Relaxed structures from a DFT study of MoF6 adsorbed on Mo(111)

They can include metastable forms and reference structures, such as a clean host or a free molecule. Learned potentials proposed many of the starting structures, and made any amorphous part.

A slab (F6Mo85, net moment 1.8 μB), relaxed in rev-vdW-DF2 with the first 42 atoms held:
91
Lattice="11.7814 0 0 -5.8907 10.203 0 0 0 27.5" pbc="T T F"
Mo 9.257 0.486 6
Mo 1.683 1.943 6
Mo 5.891 3.401 6
Mo -1.683 4.859 6
Mo 2.525 6.316 6
Mo 6.732 7.774 6
Mo -0.841 9.231 6
Mo 6.732 0.972 6.909
Mo -0.841 2.429 6.909
Mo 3.366 3.887 6.909
Mo 7.574 5.344 6.909
Mo 0 6.802 6.909
Mo 4.208 8.26 6.909
Mo -3.366 9.717 6.909
Mo 0 0 7.818
Mo 4.208 1.458 7.818
Mo 8.415 2.915 7.818
Mo 0.842 4.373 7.818
Mo 5.049 5.83 7.818
Mo -2.525 7.288 7.818
Mo 1.683 8.745 7.818
Mo 9.257 0.486 8.727
Mo 1.683 1.943 8.727
Mo 5.891 3.401 8.727
Mo -1.683 4.859 8.727
Mo 2.525 6.316 8.727
Mo 6.732 7.774 8.727
Mo -0.841 9.231 8.727
Mo 6.732 0.972 9.636
Mo -0.841 2.429 9.636
Mo 3.366 3.887 9.636
Mo 7.574 5.344 9.636
Mo 0 6.802 9.636
Mo 4.208 8.26 9.636
Mo -3.366 9.717 9.636
Mo 0 0 10.545
Mo 4.208 1.458 10.545
Mo 8.415 2.915 10.545
Mo 0.842 4.373 10.545
Mo 5.049 5.83 10.545
Mo -2.525 7.288 10.545
Mo 1.683 8.745 10.545
Mo 9.26 0.482 11.467
Mo 1.686 1.938 11.468
Mo 5.884 3.402 11.468
Mo -1.683 4.859 11.453
Mo 2.527 6.319 11.467
Mo 6.728 7.774 11.468
Mo -0.836 9.237 11.469
Mo 6.733 0.969 12.406
Mo -0.843 2.423 12.393
Mo 3.361 3.883 12.405
Mo 7.571 5.34 12.393
Mo 0 6.798 12.394
Mo 4.206 8.255 12.407
Mo -3.367 9.709 12.407
Mo 0 0.001 13.297
Mo 4.202 1.456 13.306
Mo 8.41 2.911 13.252
Mo 0.84 4.37 13.253
Mo 5.046 5.823 13.299
Mo -2.529 7.289 13.252
Mo 1.673 8.748 13.297
Mo -1.689 4.853 14.2
Mo 9.231 0.501 14.273
Mo 1.679 1.974 14.277
Mo 5.912 3.382 14.274
Mo 2.512 6.289 14.27
Mo 6.75 7.776 14.275
Mo -0.877 9.211 14.274
Mo 6.738 0.979 15.035
Mo -0.854 2.436 15.004
Mo 3.343 3.889 15.034
Mo 7.582 5.339 15.004
Mo -0.012 6.786 15.001
Mo 4.201 8.255 15.015
Mo -3.37 9.696 15.034
Mo 11.77 -0.001 15.738
Mo 4.2 1.453 15.746
Mo 5.043 5.826 15.74
Mo 1.672 8.738 15.738
Mo 8.434 2.939 15.828
Mo 0.788 4.379 15.828
Mo -2.526 7.239 15.823
F 8.99 3.597 17.713
F -0.066 4.526 17.712
F -2.238 6.42 17.708
Mo -1.697 4.851 18.961
F -1.173 3.317 19.886
F 8.494 5.163 19.886
F -0.631 6.077 19.879

A slab (F6Mo85, net moment 2 μB), relaxed in rev-vdW-DF2 with the first 42 atoms held:
91
Lattice="11.7814 0 0 -5.8907 10.203 0 0 0 27.5" pbc="T T F"
Mo 9.257 0.486 6
Mo 1.683 1.943 6
Mo 5.891 3.401 6
Mo -1.683 4.859 6
Mo 2.525 6.316 6
Mo 6.732 7.774 6
Mo -0.841 9.231 6
Mo 6.732 0.972 6.909
Mo -0.841 2.429 6.909
Mo 3.366 3.887 6.909
Mo 7.574 5.344 6.909
Mo 0 6.802 6.909
Mo 4.208 8.26 6.909
Mo -3.366 9.717 6.909
Mo 0 0 7.818
Mo 4.208 1.458 7.818
Mo 8.415 2.915 7.818
Mo 0.842 4.373 7.818
Mo 5.049 5.83 7.818
Mo -2.525 7.288 7.818
Mo 1.683 8.745 7.818
Mo 9.257 0.486 8.727
Mo 1.683 1.943 8.727
Mo 5.891 3.401 8.727
Mo -1.683 4.859 8.727
Mo 2.525 6.316 8.727
Mo 6.732 7.774 8.727
Mo -0.841 9.231 8.727
Mo 6.732 0.972 9.636
Mo -0.841 2.429 9.636
Mo 3.366 3.887 9.636
Mo 7.574 5.344 9.636
Mo 0 6.802 9.636
Mo 4.208 8.26 9.636
Mo -3.366 9.717 9.636
Mo 0 0 10.545
Mo 4.208 1.458 10.545
Mo 8.415 2.915 10.545
Mo 0.842 4.373 10.545
Mo 5.049 5.83 10.545
Mo -2.525 7.288 10.545
Mo 1.683 8.745 10.545
Mo 9.261 0.49 11.467
Mo 1.685 1.944 11.467
Mo 5.892 3.398 11.468
Mo -1.687 4.862 11.469
Mo 2.519 6.317 11.46
Mo 6.736 7.776 11.468
Mo -0.843 9.229 11.468
Mo 6.731 0.963 12.401
Mo -0.836 2.432 12.401
Mo 3.36 3.88 12.397
Mo 7.568 5.343 12.402
Mo -0.009 6.807 12.378
Mo 4.203 8.257 12.391
Mo -3.362 9.708 12.4
Mo 11.775 0.001 13.293
Mo 4.212 1.457 13.297
Mo 8.412 2.915 13.305
Mo 0.83 4.38 13.286
Mo 5.044 5.826 13.26
Mo -2.517 7.282 13.31
Mo 1.671 8.743 13.274
Mo 2.504 6.319 14.195
Mo 9.229 0.478 14.262
Mo 1.673 1.937 14.256
Mo 5.888 3.435 14.27
Mo -1.665 4.859 14.253
Mo 6.726 7.742 14.268
Mo -0.815 9.214 14.282
Mo 6.73 0.963 15.03
Mo -0.821 2.447 15.03
Mo 3.343 3.882 15.003
Mo 7.554 5.342 15.036
Mo 4.196 8.25 14.993
Mo -3.369 9.711 15.015
Mo 0.011 6.807 15.072
Mo 4.205 1.448 15.739
Mo 8.413 2.914 15.744
Mo 5.887 10.197 15.732
Mo 0.837 4.356 15.822
Mo 4.961 5.849 15.815
Mo -2.59 7.301 15.76
Mo 1.729 8.791 15.832
F 0.325 6.053 17.144
F 3.908 5.991 17.574
F 1.982 8 17.825
F 1.893 4.272 17.924
Mo 2.007 6.13 18.561
F 0.528 6.374 19.703
F 3.163 6.211 20.023

A slab (F6Mo85, net moment 1.8 μB), relaxed in rev-vdW-DF2 with the first 42 atoms held:
91
Lattice="11.7814 0 0 -5.8907 10.203 0 0 0 27.5" pbc="T T F"
Mo 9.257 0.486 6
Mo 1.683 1.943 6
Mo 5.891 3.401 6
Mo -1.683 4.859 6
Mo 2.525 6.316 6
Mo 6.732 7.774 6
Mo -0.841 9.231 6
Mo 6.732 0.972 6.909
Mo -0.841 2.429 6.909
Mo 3.366 3.887 6.909
Mo 7.574 5.344 6.909
Mo 0 6.802 6.909
Mo 4.208 8.26 6.909
Mo -3.366 9.717 6.909
Mo 0 0 7.818
Mo 4.208 1.458 7.818
Mo 8.415 2.915 7.818
Mo 0.842 4.373 7.818
Mo 5.049 5.83 7.818
Mo -2.525 7.288 7.818
Mo 1.683 8.745 7.818
Mo 9.257 0.486 8.727
Mo 1.683 1.943 8.727
Mo 5.891 3.401 8.727
Mo -1.683 4.859 8.727
Mo 2.525 6.316 8.727
Mo 6.732 7.774 8.727
Mo -0.841 9.231 8.727
Mo 6.732 0.972 9.636
Mo -0.841 2.429 9.636
Mo 3.366 3.887 9.636
Mo 7.574 5.344 9.636
Mo 0 6.802 9.636
Mo 4.208 8.26 9.636
Mo -3.366 9.717 9.636
Mo 0 0 10.545
Mo 4.208 1.458 10.545
Mo 8.415 2.915 10.545
Mo 0.842 4.373 10.545
Mo 5.049 5.83 10.545
Mo -2.525 7.288 10.545
Mo 1.683 8.745 10.545
Mo 9.256 0.489 11.464
Mo 1.689 1.949 11.467
Mo 5.893 3.395 11.466
Mo -1.683 4.859 11.471
Mo 2.522 6.313 11.464
Mo 6.736 7.773 11.463
Mo -0.849 9.232 11.465
Mo 6.729 0.963 12.401
Mo -0.841 2.422 12.403
Mo 3.369 3.883 12.403
Mo 7.569 5.338 12.403
Mo -0.001 6.801 12.402
Mo 4.206 8.254 12.385
Mo -3.371 9.716 12.402
Mo 11.778 0.001 13.258
Mo 4.205 1.456 13.3
Mo 8.409 2.916 13.301
Mo 0.834 4.369 13.301
Mo 5.046 5.826 13.257
Mo -2.526 7.287 13.301
Mo 1.677 8.743 13.258
Mo 9.25 0.478 14.239
Mo 2.519 6.314 14.24
Mo 6.724 7.771 14.239
Mo 1.659 1.923 14.274
Mo 5.878 3.421 14.28
Mo -1.691 4.857 14.284
Mo -0.823 9.223 14.276
Mo 6.738 0.946 15.023
Mo -0.844 2.394 15.027
Mo 3.37 3.903 15.025
Mo 7.538 5.353 15.028
Mo 0.019 6.818 15.029
Mo 4.202 8.253 14.98
Mo -3.397 9.715 15.022
Mo 4.199 1.453 15.739
Mo 8.402 2.913 15.741
Mo 0.83 4.362 15.743
Mo -2.528 7.286 15.742
Mo 5.034 5.835 15.821
Mo 1.683 8.738 15.823
Mo 5.872 10.189 15.821
F 4.725 6.705 17.682
F 2.582 8.561 17.686
F 5.264 9.486 17.681
Mo 4.192 8.252 18.97
F 3.133 7.025 19.894
F 5.785 7.944 19.893
F 3.665 9.788 19.889

A slab (F6Mo85, net moment 1.8 μB), relaxed in rev-vdW-DF2 with the first 42 atoms held:
91
Lattice="11.7814 0 0 -5.8907 10.203 0 0 0 27.5" pbc="T T F"
Mo 9.257 0.486 6
Mo 1.683 1.943 6
Mo 5.891 3.401 6
Mo -1.683 4.859 6
Mo 2.525 6.316 6
Mo 6.732 7.774 6
Mo -0.841 9.231 6
Mo 6.732 0.972 6.909
Mo -0.841 2.429 6.909
Mo 3.366 3.887 6.909
Mo 7.574 5.344 6.909
Mo 0 6.802 6.909
Mo 4.208 8.26 6.909
Mo -3.366 9.717 6.909
Mo 0 0 7.818
Mo 4.208 1.458 7.818
Mo 8.415 2.915 7.818
Mo 0.842 4.373 7.818
Mo 5.049 5.83 7.818
Mo -2.525 7.288 7.818
Mo 1.683 8.745 7.818
Mo 9.257 0.486 8.727
Mo 1.683 1.943 8.727
Mo 5.891 3.401 8.727
Mo -1.683 4.859 8.727
Mo 2.525 6.316 8.727
Mo 6.732 7.774 8.727
Mo -0.841 9.231 8.727
Mo 6.732 0.972 9.636
Mo -0.841 2.429 9.636
Mo 3.366 3.887 9.636
Mo 7.574 5.344 9.636
Mo 0 6.802 9.636
Mo 4.208 8.26 9.636
Mo -3.366 9.717 9.636
Mo 0 0 10.545
Mo 4.208 1.458 10.545
Mo 8.415 2.915 10.545
Mo 0.842 4.373 10.545
Mo 5.049 5.83 10.545
Mo -2.525 7.288 10.545
Mo 1.683 8.745 10.545
Mo 9.255 0.488 11.466
Mo 1.686 1.943 11.463
Mo 5.888 3.402 11.467
Mo -1.685 4.857 11.466
Mo 2.529 6.321 11.467
Mo 6.735 7.77 11.465
Mo -0.842 9.231 11.469
Mo 6.733 0.971 12.402
Mo -0.835 2.423 12.38
Mo 3.358 3.885 12.397
Mo 7.572 5.335 12.4
Mo 0.002 6.793 12.402
Mo 4.213 8.258 12.401
Mo -3.371 9.713 12.399
Mo -0.004 0.005 13.261
Mo 4.203 1.456 13.296
Mo 8.421 2.911 13.294
Mo 0.832 4.364 13.262
Mo 5.042 5.832 13.295
Mo -2.527 7.289 13.3
Mo 1.677 8.741 13.301
Mo 9.271 0.476 14.241
Mo 1.652 1.944 14.248
Mo -1.67 4.852 14.241
Mo 5.889 3.397 14.273
Mo 2.495 6.295 14.27
Mo 6.718 7.795 14.271
Mo -0.845 9.231 14.277
Mo 6.744 0.98 15.021
Mo -0.839 2.42 15.045
Mo 3.331 3.883 15.017
Mo 7.575 5.33 15.015
Mo -0.001 6.768 15.03
Mo 4.216 8.275 15.026
Mo -3.397 9.725 15.022
Mo 4.207 1.458 15.738
Mo 5.04 5.823 15.735
Mo -2.537 7.284 15.74
Mo 1.677 8.738 15.742
Mo 8.381 2.918 15.773
Mo 0.87 4.374 15.846
Mo -5.863 10.175 15.848
F 9.967 2.604 17.222
F 0.021 0.708 17.777
F 0.592 3.674 17.771
Mo -0.595 2.368 18.903
F 9.87 1.265 19.652
F -1.401 3.886 19.652
F 0.878 2.085 19.99

A slab (F6Mo85, net moment 2 μB), relaxed in rev-vdW-DF2 with the first 42 atoms held:
91
Lattice="11.7814 0 0 -5.8907 10.203 0 0 0 27.5" pbc="T T F"
Mo 9.257 0.486 6
Mo 1.683 1.943 6
Mo 5.891 3.401 6
Mo -1.683 4.859 6
Mo 2.525 6.316 6
Mo 6.732 7.774 6
Mo -0.841 9.231 6
Mo 6.732 0.972 6.909
Mo -0.841 2.429 6.909
Mo 3.366 3.887 6.909
Mo 7.574 5.344 6.909
Mo 0 6.802 6.909
Mo 4.208 8.26 6.909
Mo -3.366 9.717 6.909
Mo 0 0 7.818
Mo 4.208 1.458 7.818
Mo 8.415 2.915 7.818
Mo 0.842 4.373 7.818
Mo 5.049 5.83 7.818
Mo -2.525 7.288 7.818
Mo 1.683 8.745 7.818
Mo 9.257 0.486 8.727
Mo 1.683 1.943 8.727
Mo 5.891 3.401 8.727
Mo -1.683 4.859 8.727
Mo 2.525 6.316 8.727
Mo 6.732 7.774 8.727
Mo -0.841 9.231 8.727
Mo 6.732 0.972 9.636
Mo -0.841 2.429 9.636
Mo 3.366 3.887 9.636
Mo 7.574 5.344 9.636
Mo 0 6.802 9.636
Mo 4.208 8.26 9.636
Mo -3.366 9.717 9.636
Mo 0 0 10.545
Mo 4.208 1.458 10.545
Mo 8.415 2.915 10.545
Mo 0.842 4.373 10.545
Mo 5.049 5.83 10.545
Mo -2.525 7.288 10.545
Mo 1.683 8.745 10.545
Mo 9.251 0.488 11.46
Mo 1.686 1.944 11.468
Mo 5.889 3.396 11.469
Mo -1.68 4.861 11.469
Mo 2.528 6.314 11.466
Mo 6.734 7.77 11.467
Mo -0.847 9.234 11.469
Mo 6.721 0.961 12.378
Mo -0.847 2.429 12.397
Mo 3.366 3.878 12.399
Mo 7.576 5.332 12.402
Mo 0.001 6.804 12.399
Mo 4.203 8.255 12.39
Mo -3.369 9.713 12.405
Mo 4.213 1.444 13.312
Mo 8.402 2.906 13.287
Mo 0.838 4.373 13.292
Mo 5.054 5.832 13.295
Mo -2.531 7.29 13.305
Mo 1.67 8.748 13.273
Mo 5.886 10.2 13.262
Mo 9.235 0.478 14.195
Mo 1.675 1.91 14.264
Mo 5.899 3.385 14.252
Mo -1.699 4.857 14.259
Mo 2.504 6.326 14.262
Mo 6.729 7.8 14.271
Mo -0.808 9.228 14.282
Mo -0.858 2.427 14.996
Mo 3.365 3.881 15.01
Mo 7.578 5.311 15.029
Mo 0.007 6.804 15.032
Mo 4.193 8.261 15.001
Mo -3.389 9.714 15.039
Mo 6.739 0.954 15.072
Mo 0.841 4.369 15.735
Mo 5.042 5.82 15.733
Mo -2.53 7.283 15.745
Mo 11.696 0.009 15.816
Mo 4.139 1.461 15.762
Mo 8.41 2.921 15.819
Mo 1.712 8.675 15.839
F 7.311 1.532 17.144
F 10.658 0.246 17.574
F 2.229 9.305 17.832
F 9.435 2.594 17.921
Mo 8.844 0.832 18.561
F 7.381 1.156 19.703
F 9.882 0.315 20.023
